Relaxed structures from a DFT study of interstitial As in SiC (P63mc)

They can include metastable forms and reference structures, such as a clean host or a free molecule. Learned potentials proposed many of the starting structures, and made any amorphous part.

A periodic cell (AsC48Si48, charge +3), relaxed in r2SCAN:
97
Lattice="0 0 10.0772 9.2335 5.3309 0 0 10.6619 0" pbc="T T T"
C 1.565 2.637 1.831
C 0.008 5.419 1.811
C 7.612 7.929 1.808
C 6.052 10.705 1.843
C 4.594 2.674 1.882
C 3.063 5.346 1.865
C 6.122 5.322 1.878
C 9.201 5.315 1.866
C 1.517 8.013 1.88
C 4.576 7.999 1.881
C 3.048 10.657 1.882
C 7.658 13.34 1.881
Si 1.543 4.447 2.394
Si 9.219 7.081 2.392
As 7.647 9.788 2.389
Si 4.584 4.44 2.503
Si 7.658 4.449 2.504
Si 3.038 7.114 2.505
Si 6.078 7.079 2.492
Si 1.511 9.782 2.503
Si 4.555 9.761 2.507
Si 3.076 12.426 2.489
Si 6.122 12.472 2.505
Si 9.207 12.502 2.495
Si 0.024 3.526 3.863
C 1.514 4.44 4.438
C 4.578 4.431 4.4
C 7.665 4.462 4.402
C 3.036 7.102 4.403
C 6.085 7.082 4.393
C 9.213 7.112 4.437
C 1.518 9.793 4.4
C 4.605 9.76 4.401
C 7.689 9.763 4.446
C 3.102 12.411 4.397
C 6.151 12.434 4.399
C 9.209 12.494 4.396
Si 6.114 5.309 5.039
Si 1.528 8.025 5.04
Si 4.566 7.992 5.041
Si 3.068 10.641 5.041
Si 4.62 13.326 5.039
Si 7.66 13.356 5.04
Si 3.094 5.352 5.064
Si 6.084 10.69 5.073
Si 9.211 15.95 5.064
Si 1.686 2.57 5.178
Si 7.521 7.891 5.155
Si 9.23 10.846 5.157
C 4.595 2.668 6.916
C 3.053 5.335 6.928
C 6.125 5.33 6.917
C 9.206 5.331 6.928
C 1.513 8.005 6.917
C 4.584 7.997 6.918
C 3.053 10.66 6.918
C 6.124 10.667 6.931
C 7.667 13.336 6.917
C 1.53 2.659 6.977
C 7.655 7.993 6.962
C 9.206 10.681 6.964
Si 3.084 3.568 7.577
Si 6.129 3.557 7.558
Si 1.538 6.245 7.569
Si 4.599 6.226 7.559
Si 7.661 6.191 7.569
Si 3.051 8.888 7.559
Si 6.099 8.895 7.566
Si 9.209 8.888 7.56
Si 1.518 11.521 7.576
Si 4.576 11.562 7.556
Si 7.646 11.577 7.566
Si 9.207 14.211 7.559
C 1.511 0.877 9.447
C 3.065 3.569 9.448
C 6.129 3.557 9.446
C 1.528 6.236 9.443
C 4.599 6.23 9.444
C 7.668 6.206 9.443
C 3.051 8.891 9.447
C 6.114 8.899 9.442
C 9.208 8.891 9.44
C 4.575 11.564 9.438
C 7.652 11.562 9.442
C 9.206 14.212 9.443
Si 1.532 2.658 10.03
Si 7.649 7.987 9.997
Si 6.102 10.68 10.026
Si 9.209 10.691 10
Si 4.593 2.673 10.069
Si 3.065 5.345 10.055
Si 6.123 5.328 10.067
Si 9.206 5.318 10.054
Si 1.514 8.01 10.068
Si 4.58 8.001 10.068
Si 3.05 10.662 10.07
Si 7.664 13.338 10.067

A periodic cell (AsC48Si48, charge +1), relaxed in r2SCAN:
97
Lattice="0 0 10.0772 9.2335 5.3309 0 0 10.6619 0" pbc="T T T"
Si 0.007 0.025 0.006
Si 4.629 2.709 -0.001
Si 6.173 5.369 0.017
Si 1.543 8.021 0.022
Si 4.621 8.04 0.02
Si 3.082 10.685 0.012
Si 6.141 10.709 0.026
Si 7.692 13.366 0.027
C 1.661 2.725 1.649
C 3.138 5.402 1.819
C 7.679 8.046 1.828
C 9.212 10.709 1.833
C 0.024 0.08 1.903
C 4.64 2.707 1.891
C 6.176 5.373 1.902
C 1.544 8.034 1.911
C 4.63 8.036 1.9
C 3.085 10.689 1.895
C 6.159 10.708 1.908
C 7.706 13.383 1.906
Si 0.091 1.943 2.233
Si 1.577 4.49 2.166
Si 3.096 1.809 2.485
Si 4.642 4.48 2.508
Si 7.719 4.505 2.539
Si 6.176 7.147 2.518
Si 3.092 7.151 2.511
Si 1.542 9.823 2.538
Si 4.623 9.806 2.525
Si 7.693 9.791 2.523
Si 6.171 12.482 2.53
Si 9.231 12.476 2.515
C 0.444 2.428 3.879
As 1.46 4.349 4.357
C 4.676 4.458 4.413
C 7.701 4.463 4.433
C 3.081 7.135 4.415
C 6.131 7.127 4.419
C 1.539 9.781 4.436
C 4.612 9.763 4.414
C 7.604 9.778 4.443
C 3.191 12.361 4.407
C 6.167 12.461 4.42
C 9.196 12.497 4.418
C 9.049 7.012 4.886
Si 6.198 5.36 5.048
Si 4.619 8.025 5.046
Si 3.111 10.613 5.048
Si 4.657 13.34 5.048
Si 3.284 5.434 5.12
Si 1.529 8.001 5.054
Si 6.097 10.691 5.051
Si 8.981 10.805 5.136
Si 7.671 13.371 5.052
Si 1.658 2.256 5.209
Si 7.565 8.027 5.184
Si 9.23 15.902 5.165
C 4.627 2.693 6.92
C 6.162 5.362 6.933
C 1.528 8.015 6.938
C 4.608 8.029 6.932
C 3.073 10.672 6.933
C 6.126 10.7 6.937
C 7.684 13.351 6.941
C 1.551 2.663 7.004
C 3.102 5.377 6.955
C 7.628 8.049 7.031
C 9.19 10.708 6.972
C 9.215 15.953 7.022
Si 3.117 3.591 7.543
Si 6.159 3.589 7.573
Si 7.69 6.24 7.597
Si 1.535 6.252 7.559
Si 4.649 6.27 7.582
Si 3.07 8.898 7.576
Si 6.111 8.946 7.608
Si 9.2 8.915 7.557
Si 1.529 11.511 7.603
Si 4.601 11.585 7.573
Si 7.646 11.594 7.596
Si 9.22 14.204 7.617
C 0.003 3.593 9.426
C 3.131 3.615 9.393
C 1.545 6.25 9.448
C 1.551 11.553 9.449
C 6.168 3.596 9.464
C 4.657 6.277 9.451
C 7.703 6.253 9.473
C 0.005 8.897 9.496
C 3.078 8.909 9.467
C 6.129 8.948 9.473
C 4.608 11.593 9.466
C 7.666 11.599 9.464
Si 1.595 2.701 9.924
Si 3.123 5.387 10.019
Si 7.672 8.047 10.039
Si 9.206 10.708 10.034

A periodic cell (AsC48Si48, charge -1), relaxed in r2SCAN:
97
Lattice="0 0 10.0772 9.2335 5.3309 0 0 10.6619 0" pbc="T T T"
Si 1.542 2.661 0.009
Si 0.039 5.323 0.005
Si 3.11 5.31 0.029
Si 6.171 5.322 0.037
Si 1.56 7.972 0.01
Si 7.72 7.974 0.016
Si 0.013 10.652 0.014
Si 4.644 13.326 0.003
Si 7.735 13.331 0.004
Si 4.644 8.171 0.14
Si 4.662 10.285 1.526
C 2.906 10.934 1.673
C 6.367 10.831 1.762
C 1.499 2.691 1.896
C 3.055 5.212 1.906
C 6.227 5.241 1.918
C 0.015 5.317 1.893
C 1.568 7.941 1.89
C 7.693 7.966 1.91
C 0.045 10.641 1.901
C 4.649 13.326 1.895
C 7.76 13.342 1.89
C 4.655 7.575 1.963
Si 0.015 1.747 2.522
Si 3.054 1.849 2.496
Si 1.516 4.409 2.526
Si 4.644 4.417 2.534
Si 0.021 7.087 2.514
Si 1.652 9.75 2.519
Si 7.698 9.765 2.505
Si 6.225 12.482 2.511
Si 7.763 15.074 2.525
Si 3.048 6.934 2.566
Si 6.224 6.974 2.579
As 4.085 9.066 3.1
C 0.019 1.734 4.417
C 1.55 4.389 4.422
C 4.64 4.398 4.431
C 0.019 7.066 4.411
C 1.556 9.745 4.439
C 7.708 9.731 4.408
C 3.104 12.384 4.408
C 6.177 12.386 4.41
C 7.718 15.056 4.421
C 3.085 7.002 4.49
C 6.191 7.037 4.476
C 4.651 9.643 4.79
Si 1.556 2.619 5.035
Si 0.022 5.291 5.033
Si 0.012 10.622 5.042
Si 4.641 13.283 5.032
Si 7.721 13.286 5.037
Si 3.091 5.249 5.088
Si 6.184 5.267 5.075
Si 1.556 7.949 5.052
Si 7.724 7.952 5.051
Si 3.07 10.629 5.134
Si 6.204 10.616 5.076
Si 4.655 7.842 5.234
C 1.557 2.644 6.915
C 0.033 5.3 6.915
C 1.557 7.961 6.932
C 7.724 7.963 6.929
C 0.004 10.632 6.92
C 4.642 13.3 6.917
C 7.722 13.306 6.918
C 3.107 5.278 6.971
C 6.174 5.289 6.962
C 3.077 10.648 6.991
C 6.201 10.638 6.957
C 4.644 7.907 7.062
Si 1.515 0.883 7.545
Si 7.752 11.541 7.542
Si 0.021 3.531 7.564
Si 3.099 3.51 7.577
Si 1.57 6.183 7.572
Si 7.711 6.188 7.578
Si 3.088 8.84 7.594
Si 6.197 8.843 7.59
Si 0.026 8.863 7.564
Si 4.65 11.538 7.553
Si 6.183 14.181 7.573
Si 4.641 6.155 7.67
C 1.479 0.923 9.385
C 3.049 8.885 9.448
C 6.241 8.879 9.445
C 4.657 11.576 9.419
C 7.792 11.582 9.398
C 3.097 3.528 9.466
C 0.019 3.552 9.459
C 1.578 6.197 9.462
C 4.641 6.226 9.539
C 7.708 6.201 9.471
C 0.031 8.882 9.456
C 6.186 14.202 9.464
Si 3.013 10.709 9.943
Si 6.28 10.682 9.967

A periodic cell (AsC48Si48, charge -2, atomic moments summing to 0.4 μB), relaxed in r2SCAN:
97
Lattice="0 0 10.0772 9.2335 5.3309 0 0 10.6619 0" pbc="T T T"
Si 1.566 2.674 0.024
Si 1.535 7.999 0.035
Si 4.634 7.987 0.025
Si 7.716 7.995 0.021
Si 3.091 10.65 0.021
Si 0.02 10.671 0.02
Si 6.158 10.654 0.022
Si 9.225 10.67 0.031
Si 7.692 13.335 0.028
C 6.229 5.348 1.839
C 4.648 13.268 1.844
C 1.563 2.663 1.912
C 3.123 5.361 1.868
C 1.54 8 1.911
C 4.638 7.99 1.906
C 7.716 7.988 1.908
C 3.097 10.644 1.897
C 6.168 10.64 1.899
C 0.031 10.664 1.9
C 9.228 10.662 1.899
C 7.703 13.328 1.911
Si 4.744 4.378 2.445
Si 0.028 1.776 2.546
Si 0.003 7.099 2.541
Si 3.085 7.112 2.531
Si 6.174 7.09 2.526
Si 1.557 9.773 2.544
Si 4.629 9.758 2.541
Si 7.703 9.76 2.548
Si 6.177 12.412 2.543
Si 7.727 15.105 2.547
Si 1.558 4.447 2.559
Si 3.107 12.432 2.55
C 5.307 4.1 4.204
C 0.023 1.759 4.435
As 3.425 4.171 4.362
C 1.198 4.432 4.414
C 6.166 7.062 4.426
C 3.044 7.264 4.407
C 4.635 9.716 4.433
C 7.633 9.714 4.433
C 1.545 9.773 4.433
C 3.124 12.259 4.425
C 6.255 12.28 4.433
C 9.209 12.449 4.426
C 7.843 15.105 4.439
Si 6.308 5.298 5.05
Si 7.716 7.968 5.048
Si 7.707 13.328 5.045
Si 1.586 2.659 5.054
Si 1.486 8.033 5.073
Si 4.631 7.963 5.054
Si 3.099 10.561 5.056
Si 6.156 10.57 5.063
Si 0.072 10.673 5.062
Si 9.089 10.692 5.093
Si 4.754 13.145 5.071
Si 2.487 5.77 5.335
C 0.018 0.013 6.949
C 1.552 2.669 6.944
C 6.168 5.327 6.935
C 4.622 7.991 6.945
C 7.704 7.99 6.939
C 3.089 10.642 6.948
C 4.651 13.303 6.945
C 7.702 13.331 6.943
C 1.523 8.039 6.973
C 6.154 10.637 6.951
C 9.183 10.667 6.983
C 3.044 5.394 7.084
Si 3.098 3.571 7.526
Si 0.006 3.557 7.574
Si 4.626 6.223 7.576
Si 7.712 6.223 7.565
Si 1.482 6.259 7.611
Si 3.079 8.881 7.59
Si 6.165 8.87 7.577
Si 4.624 11.528 7.572
Si 1.56 11.554 7.574
Si 7.671 11.554 7.593
Si 6.169 14.213 7.565
Si 9.232 14.24 7.588
C 7.727 6.228 9.449
C 0.016 3.558 9.474
C 3.094 3.56 9.451
C 1.511 6.238 9.495
C 4.647 6.228 9.462
C 0 8.895 9.481
C 3.09 8.87 9.481
C 6.173 8.878 9.471
C 4.624 11.53 9.454
C 1.562 11.553 9.47
C 7.682 11.56 9.48
C 6.167 14.221 9.455
Si 6.188 5.344 10.063
Si 3.085 5.353 10.074
Si 4.624 13.311 10.064

A periodic cell (AsC48Si48, charge -1), relaxed in r2SCAN:
97
Lattice="0 0 10.0772 9.2335 5.3309 0 0 10.6619 0" pbc="T T T"
Si 4.624 2.712 0.011
Si 6.188 5.375 0.002
Si 1.548 8.008 0.024
Si 4.629 8.047 0.008
Si 3.075 10.687 0.01
Si 6.138 10.703 0.013
Si 7.688 13.35 0.029
C 1.586 2.686 1.708
C 3.117 5.388 1.839
C 7.644 8.07 1.761
C 9.214 10.701 1.844
C 0.007 0.021 1.862
C 4.612 2.706 1.902
C 6.179 5.368 1.891
C 1.544 8.015 1.907
C 4.625 8.037 1.89
C 3.074 10.685 1.896
C 6.146 10.708 1.893
C 7.688 13.357 1.905
Si 1.551 4.453 2.25
Si 9.221 7.199 2.268
Si 3.05 1.808 2.504
Si 4.636 4.487 2.518
Si 7.714 4.478 2.532
Si 3.098 7.147 2.521
Si 6.186 7.157 2.503
Si 1.53 9.799 2.53
Si 4.617 9.811 2.528
Si 7.684 9.797 2.524
Si 6.143 12.476 2.534
Si 9.227 12.463 2.522
C 9.216 7.678 3.92
C 4.691 4.494 4.416
C 3.155 7.196 4.413
C 6.203 7.155 4.399
C 1.563 9.72 4.416
C 4.613 9.814 4.414
C 7.585 9.872 4.433
C 3.065 12.413 4.409
C 6.113 12.487 4.421
C 9.206 12.505 4.421
C 7.697 15.074 4.413
As 1.573 4.445 4.454
Si 4.589 2.71 5.038
Si 6.238 5.384 5.032
Si 1.569 7.985 5.045
Si 7.76 8.032 5.033
Si 4.682 8.067 5.032
Si 3.071 10.649 5.037
Si 6.092 10.735 5.048
Si 7.65 13.354 5.043
Si 3.328 5.517 5.138
C 9.197 6.794 5.112
Si 9.002 10.81 5.127
Si 1.486 2.367 5.212
Si 0.014 10.422 5.182
C 4.623 2.71 6.924
C 6.189 5.374 6.917
C 1.554 8 6.935
C 4.637 8.042 6.921
C 3.081 10.681 6.925
C 6.129 10.721 6.931
C 7.688 13.34 6.938
C 3.142 5.396 6.984
C 7.678 8.085 6.953
C 9.206 10.724 6.976
C 1.583 2.694 7.051
C 0.017 10.554 7.06
Si 7.743 6.257 7.521
Si -0.001 3.594 7.557
Si 3.118 3.607 7.571
Si 6.17 3.597 7.558
Si 1.558 6.247 7.562
Si 4.678 6.282 7.582
Si 0.005 8.838 7.631
Si 3.088 8.908 7.561
Si 6.149 8.957 7.56
Si 1.534 11.53 7.577
Si 4.602 11.595 7.563
Si 7.658 11.589 7.592
C 0.005 3.599 9.43
C 3.127 3.615 9.434
C 7.713 6.26 9.433
C 6.128 8.951 9.431
C 1.552 11.55 9.447
C 6.169 3.594 9.459
C 1.553 6.243 9.453
C 4.664 6.28 9.458
C 0.004 8.862 9.501
C 3.078 8.908 9.46
C 4.606 11.598 9.462
C 7.67 11.589 9.465
Si 1.577 2.692 9.961
Si 3.124 5.383 10.043
Si 7.67 8.057 10.004
Si 9.216 10.698 10.046
Si 0.008 0.007 10.056

A periodic cell (AsC48Si48, charge +3), relaxed in r2SCAN:
97
Lattice="0 0 10.0772 9.2335 5.3309 0 0 10.6619 0" pbc="T T T"
Si 4.625 2.706 0.006
Si 6.169 5.369 0.004
Si 1.548 8.021 0.016
Si 4.621 8.038 -0.001
Si 3.083 10.679 0.011
Si 7.682 13.363 0.022
C 1.567 2.687 1.778
C 3.112 5.39 1.836
C 7.648 8.075 1.822
C 9.202 10.718 1.83
C 0.001 0.057 1.912
C 4.613 2.713 1.893
C 6.169 5.37 1.895
C 1.54 8.026 1.901
C 4.619 8.039 1.885
C 3.075 10.69 1.896
C 6.131 10.72 1.877
C 7.69 13.372 1.902
Si 1.545 4.49 2.193
Si 9.212 7.214 2.243
Si 3.092 1.8 2.484
Si 4.628 4.487 2.506
Si 7.699 4.482 2.526
Si 3.087 7.148 2.504
Si 6.149 7.147 2.488
Si 1.545 9.797 2.52
Si 4.613 9.808 2.512
Si 7.658 9.851 2.482
Si 6.147 12.488 2.516
Si 9.225 12.482 2.508
C 9.105 7.692 4.117
As 1.471 4.394 4.394
C 4.687 4.483 4.412
C 7.704 4.457 4.426
C 3.116 7.132 4.409
C 6.18 7.145 4.393
C 1.592 9.707 4.416
C 4.618 9.781 4.404
C 7.571 9.915 4.399
C 3.191 12.383 4.396
C 6.153 12.492 4.409
C 9.212 12.506 4.416
C 0.375 1.376 4.782
Si 4.673 2.717 5.047
Si 4.632 8.04 5.04
Si 3.114 10.609 5.045
Si 6.067 10.751 5.049
Si 6.216 5.377 5.053
Si 3.315 5.457 5.144
Si 1.567 7.957 5.057
Si 7.513 8.215 5.073
Si 7.665 13.358 5.051
Si 0.042 10.337 5.185
Si 8.976 10.841 5.153
Si 1.821 2.42 5.307
C 4.625 2.703 6.926
C 6.169 5.368 6.928
C 1.544 8.011 6.938
C 4.626 8.028 6.919
C 7.702 8.034 6.907
C 3.078 10.679 6.925
C 6.134 10.707 6.927
C 7.689 13.353 6.937
C 3.111 5.375 6.974
C 0.004 10.627 7.009
C 9.197 10.715 6.979
C 1.568 2.66 7.066
Si 3.132 3.602 7.602
Si 6.164 3.592 7.574
Si 7.699 6.238 7.561
Si 1.544 6.254 7.574
Si 4.657 6.273 7.589
Si 3.085 8.901 7.57
Si 6.139 8.939 7.561
Si 9.223 8.93 7.563
Si 1.552 11.508 7.627
Si 4.606 11.587 7.574
Si 7.65 11.598 7.601
Si 9.23 14.187 7.623
C 7.706 6.258 9.448
C 6.144 8.939 9.435
C 9.231 8.921 9.434
C 3.102 3.602 9.456
C 6.16 3.597 9.461
C 1.544 6.251 9.452
C 4.649 6.27 9.455
C 0.001 8.895 9.494
C 3.081 8.91 9.458
C 1.545 11.547 9.472
C 4.6 11.595 9.459
C 7.665 11.6 9.463
Si 1.559 2.68 9.986
Si 3.111 5.389 10.038
Si 7.67 8.047 10.019
Si 9.207 10.715 10.028
Si 0 0.017 10.076
Si 6.133 10.71 10.073

A periodic cell (AsC48Si48, atomic moments summing to 0.5 μB), relaxed in r2SCAN:
97
Lattice="0 0 10.0772 9.2335 5.3309 0 0 10.6619 0" pbc="T T T"
Si 4.625 2.712 0.019
Si 6.172 5.373 0.019
Si 1.542 8.018 0.025
Si 4.617 8.046 0.021
Si 3.071 10.694 0.024
Si 6.136 10.709 0.025
Si 7.689 13.357 0.025
C 1.618 2.725 1.64
C 9.218 5.327 1.8
C 3.12 5.4 1.834
C 7.657 8.054 1.809
C 9.201 10.713 1.834
C 4.612 2.704 1.91
C 6.162 5.374 1.903
C 1.536 8.035 1.915
C 4.62 8.043 1.901
C 3.063 10.7 1.91
C 6.147 10.705 1.907
C 7.688 13.364 1.904
Si 0.032 1.847 2.126
Si 1.55 4.472 2.182
Si 3.034 1.819 2.538
Si 4.628 4.481 2.521
Si 7.704 4.488 2.518
Si 3.084 7.158 2.519
Si 6.165 7.152 2.518
Si 1.511 9.837 2.539
Si 4.605 9.817 2.531
Si 7.685 9.794 2.512
Si 6.149 12.479 2.535
Si 9.224 12.477 2.518
C 0.526 1.885 3.741
As 1.543 4.416 4.397
C 4.686 4.479 4.424
C 7.702 4.461 4.417
C 6.142 7.147 4.417
C 3.104 7.193 4.419
C 1.518 9.809 4.446
C 4.614 9.797 4.418
C 7.63 9.78 4.429
C 6.172 12.466 4.423
C 9.203 12.507 4.419
C 3.179 12.412 4.459
Si 6.206 5.375 5.043
C 9.081 7.021 4.972
Si 4.631 8.058 5.045
Si 6.113 10.698 5.047
Si 7.673 13.375 5.045
Si 4.655 2.69 5.065
Si 3.314 5.499 5.134
Si 1.537 8.028 5.053
Si 3.098 10.66 5.055
Si 9.003 10.812 5.135
Si 1.564 2.355 5.175
Si 7.604 8.027 5.176
Si 9.198 15.914 5.195
C 4.646 2.703 6.938
C 6.172 5.368 6.932
C 1.541 8.015 6.936
C 4.618 8.039 6.935
C 3.083 10.676 6.94
C 6.137 10.702 6.935
C 7.689 13.352 6.936
C 1.592 2.675 7.033
C 3.123 5.391 6.971
C 7.641 8.052 7.028
C 9.202 10.71 6.973
C 9.226 15.944 7.05
Si 3.131 3.596 7.559
Si 6.168 3.594 7.578
Si 7.697 6.244 7.59
Si 1.548 6.254 7.562
Si 4.659 6.279 7.589
Si 3.077 8.909 7.577
Si 6.124 8.946 7.601
Si 9.232 8.908 7.553
Si 1.547 11.535 7.597
Si 4.607 11.591 7.575
Si 7.657 11.593 7.591
Si 9.231 14.191 7.609
C 0 3.596 9.423
C 3.142 3.623 9.411
C 1.548 11.551 9.447
C 6.17 3.598 9.472
C 1.548 6.248 9.452
C 4.656 6.282 9.46
C 7.698 6.254 9.463
C 0.002 8.864 9.472
C 3.074 8.914 9.472
C 6.124 8.952 9.465
C 4.606 11.596 9.472
C 7.665 11.593 9.463
Si 1.596 2.707 9.919
Si 3.122 5.387 10.037
Si 7.667 8.054 10.024
Si 0 10.65 10.031
Si 9.209 10.704 10.034

A periodic cell (AsC48Si48, charge +2, atomic moments summing to 0.5 μB), relaxed in r2SCAN:
97
Lattice="0 0 10.0772 9.2335 5.3309 0 0 10.6619 0" pbc="T T T"
Si 6.173 5.366 0.016
Si 1.548 8.017 0.021
Si 4.622 8.038 0.02
Si 3.087 10.679 0.009
Si 6.143 10.708 0.023
Si 7.691 13.36 0.026
C 1.646 2.709 1.669
C 3.135 5.394 1.821
C 7.685 8.047 1.826
C 9.214 10.708 1.836
C 0.024 0.048 1.882
C 4.636 2.707 1.89
C 6.179 5.371 1.902
C 1.549 8.027 1.91
C 4.637 8.034 1.901
C 3.088 10.684 1.893
C 6.161 10.705 1.905
C 7.704 13.373 1.906
Si 0.081 1.888 2.157
Si 1.572 4.483 2.158
Si 3.102 1.801 2.468
Si 4.643 4.482 2.506
Si 7.714 4.492 2.528
Si 0 7.144 2.515
Si 3.099 7.15 2.508
Si 6.177 7.144 2.516
Si 1.548 9.809 2.528
Si 4.627 9.806 2.523
Si 7.691 9.8 2.513
Si 6.167 12.479 2.525
C 0.221 2.335 3.868
As 1.527 4.446 4.373
C 4.684 4.47 4.412
C 7.699 4.46 4.428
C 6.154 7.134 4.422
C 3.105 7.165 4.413
C 1.54 9.78 4.431
C 4.614 9.789 4.414
C 7.614 9.791 4.441
C 3.132 12.385 4.393
C 6.152 12.466 4.416
C 9.2 12.499 4.421
C 9.033 6.954 4.901
Si 4.644 2.692 5.041
Si 3.099 10.626 5.048
Si 6.202 5.363 5.055
Si 3.333 5.488 5.138
Si 1.54 8.001 5.057
Si 4.631 8.05 5.051
Si 6.099 10.704 5.057
Si 7.665 13.364 5.056
Si 1.676 2.409 5.21
Si 7.548 8.068 5.199
Si 8.98 10.817 5.151
Si 9.232 15.826 5.185
C 4.621 2.692 6.915
C 6.167 5.363 6.935
C 1.535 8.012 6.938
C 4.615 8.033 6.935
C 3.076 10.674 6.93
C 6.131 10.701 6.941
C 7.683 13.351 6.942
C 1.529 2.65 7.008
C 3.112 5.382 6.965
C 7.637 8.048 7.033
C 9.195 10.709 6.98
C 9.226 15.947 7.026
Si 3.119 3.595 7.546
Si 6.158 3.587 7.572
Si 7.692 6.233 7.6
Si 1.542 6.254 7.567
Si 4.657 6.274 7.592
Si 3.075 8.899 7.576
Si 6.112 8.948 7.612
Si 9.198 8.924 7.575
Si 1.539 11.503 7.605
Si 4.603 11.584 7.573
Si 7.649 11.595 7.602
Si 9.227 14.192 7.619
C 0.007 3.59 9.435
C 3.125 3.608 9.396
C 1.553 11.548 9.45
C 6.167 3.594 9.463
C 1.548 6.248 9.45
C 7.707 6.249 9.472
C 4.658 6.274 9.458
C 0.005 8.885 9.491
C 3.08 8.906 9.466
C 6.134 8.944 9.475
C 4.611 11.589 9.464
C 7.67 11.595 9.468
Si 1.595 2.694 9.93
Si 3.122 5.385 10.021
Si 7.674 8.044 10.031
Si 9.212 10.708 10.035
Si 0.009 0.007 10.064
Si 4.631 2.705 10.072

A periodic cell (AsC92Si92, charge -1), relaxed in r2SCAN:
185
Lattice="1.5389 7.9964 10.0772 10.7724 7.9964 0 -9.2335 10.6619 0" pbc="T T T"
Si 6.154 5.333 0.005
Si -4.611 7.993 -0.001
Si -1.55 7.973 0.011
Si 1.543 7.967 0.014
Si -0.008 10.638 0.004
Si 3.075 10.648 0.007
Si -1.542 13.321 0
Si 1.54 13.318 0.001
Si 4.617 13.322 0.001
Si 0.001 15.988 0.001
Si 3.085 15.992 0.001
C 1.581 2.648 1.687
C 9.182 10.695 1.741
C -0.025 5.332 1.823
C 3.111 5.346 1.823
C 1.543 18.645 1.845
C -4.623 7.99 1.883
C -1.553 7.983 1.892
C 1.547 7.979 1.901
C 4.635 7.998 1.878
C 7.712 7.996 1.882
C -0.008 10.645 1.891
C 3.084 10.647 1.891
C -6.168 10.655 1.88
C -3.09 10.656 1.882
C 6.164 10.662 1.869
C -4.632 13.325 1.889
C -1.547 13.317 1.889
C 1.537 13.313 1.888
C 4.616 13.316 1.884
C 7.688 13.328 1.871
C -3.071 15.994 1.889
C 0.006 15.986 1.882
C 3.074 15.985 1.882
Si 1.545 4.416 2.226
Si 10.76 9.828 2.254
Si -1.548 4.425 2.513
Si -3.092 7.099 2.519
Si -0.008 7.097 2.507
Si 3.101 7.11 2.508
Si 6.177 7.111 2.516
Si -4.631 9.766 2.511
Si -1.553 9.767 2.513
Si 1.54 9.764 2.514
Si 4.637 9.776 2.51
Si 7.724 9.781 2.491
Si -6.19 12.433 2.497
Si -3.094 12.434 2.514
Si -0.007 12.426 2.511
Si 3.077 12.427 2.511
Si 6.159 12.435 2.51
Si -4.61 15.106 2.51
Si -1.532 15.096 2.512
Si 1.539 15.091 2.511
Si 4.612 15.094 2.511
Si 0.018 17.763 2.52
Si 3.065 17.76 2.52
C 1.51 20.965 3.909
As 1.565 4.406 4.444
C -0.032 7.164 4.405
C 3.143 7.195 4.404
C -4.63 9.754 4.402
C -1.562 9.793 4.403
C 1.543 9.774 4.403
C 4.661 9.803 4.401
C 7.748 9.774 4.387
C -6.183 12.371 4.404
C -3.113 12.433 4.405
C -0.014 12.425 4.402
C 3.071 12.425 4.401
C 6.142 12.438 4.402
C 9.123 12.5 4.424
C -4.559 15.113 4.411
C -1.53 15.068 4.404
C 1.542 15.068 4.405
C 4.623 15.068 4.404
C 7.668 15.127 4.41
C -0.009 17.673 4.408
C 3.093 17.67 4.41
C -3.042 17.775 4.408
Si -1.575 8.033 5.027
Si 1.546 8.003 5.022
Si 4.68 8.046 5.026
Si -3.109 10.66 5.023
Si -0.008 10.655 5.018
Si 3.095 10.655 5.016
Si 6.212 10.666 5.018
Si 9.304 10.656 5.032
Si -4.657 13.318 5.034
Si -1.561 13.306 5.019
Si 1.53 13.304 5.02
Si 4.611 13.306 5.021
Si 7.635 13.36 5.044
Si -0.002 15.934 5.034
Si 3.09 15.929 5.035
Si -3.027 15.993 5.032
Si 6.139 15.99 5.03
Si 4.599 18.605 5.035
Si -1.484 18.664 5.028
Si -0.248 5.46 5.123
Si -5.911 16.166 5.138
C 1.497 20.081 5.103
Si 1.539 18.374 5.187
Si 3.013 20.983 5.219
C 1.543 7.993 6.901
C -3.1 10.656 6.906
C -0.011 10.653 6.898
C 3.09 10.652 6.897
C 6.185 10.662 6.906
C -4.627 13.327 6.922
C -1.554 13.314 6.899
C 1.532 13.311 6.903
C 4.619 13.317 6.904
C 7.677 13.345 6.933
C -3.059 15.993 6.924
C 0.001 15.953 6.928
C 3.079 15.951 6.932
C 6.144 15.993 6.919
C 9.22 15.999 6.916
C 4.604 18.638 6.929
C -4.583 18.665 6.913
C -1.513 18.655 6.918
C 10.741 13.354 6.974
C -6.107 16.023 6.984
C -0.014 21.368 6.968
C 1.545 18.517 7.07
C 3.106 21.315 7.059
Si -0.004 8.879 7.531
Si 3.094 8.871 7.517
Si -1.563 11.546 7.519
Si 1.537 11.539 7.51
Si 4.644 11.543 7.511
Si -3.082 14.212 7.545
Si -0.017 14.189 7.537
Si 3.08 14.187 7.541
Si 6.149 14.221 7.545
Si -7.692 16.886 7.55
Si 7.682 16.884 7.548
Si 0.032 19.547 7.538
Si 6.136 19.541 7.549
Si -3.047 19.555 7.546
Si 7.699 11.57 7.575
Si 9.206 14.232 7.587
Si 1.538 16.795 7.632
Si -4.576 16.901 7.588
Si -1.517 16.877 7.554
Si 4.605 16.865 7.56
Si 3.059 19.5 7.602
Si 1.531 22.211 7.585
Si 4.631 22.221 7.593
C 3.084 8.86 9.394
C 1.536 11.544 9.386
C -1.57 11.559 9.391
C 4.645 11.556 9.384
C -3.084 14.215 9.441
C -0.02 14.204 9.425
C 3.079 14.196 9.434
C 6.167 14.227 9.431
C 7.695 16.883 9.442
C 10.772 16.875 9.416
C -3.071 19.55 9.445
C 6.144 19.542 9.445
C 3.08 24.864 9.435
C 9.226 14.221 9.468
C 1.537 16.827 9.507
C -4.599 16.887 9.467
C -1.532 16.877 9.45
C 4.611 16.867 9.457
C 0.002 19.543 9.454
C 3.076 19.523 9.489
C -1.545 22.22 9.47
C 1.537 22.212 9.475
C 4.63 22.215 9.477
Si 3.106 10.65 9.94
Si 1.541 7.98 10.039
Si -0.032 10.678 9.985
Si 1.516 13.319 10.021
Si 4.643 13.33 10.021
Si -1.552 13.319 10.06
Si 6.162 15.994 10.07
Si 9.239 15.997 10.074
Si -4.613 18.66 10.069
Si -1.534 18.658 10.07
Si 7.689 18.661 10.059
Si -3.078 21.327 10.07
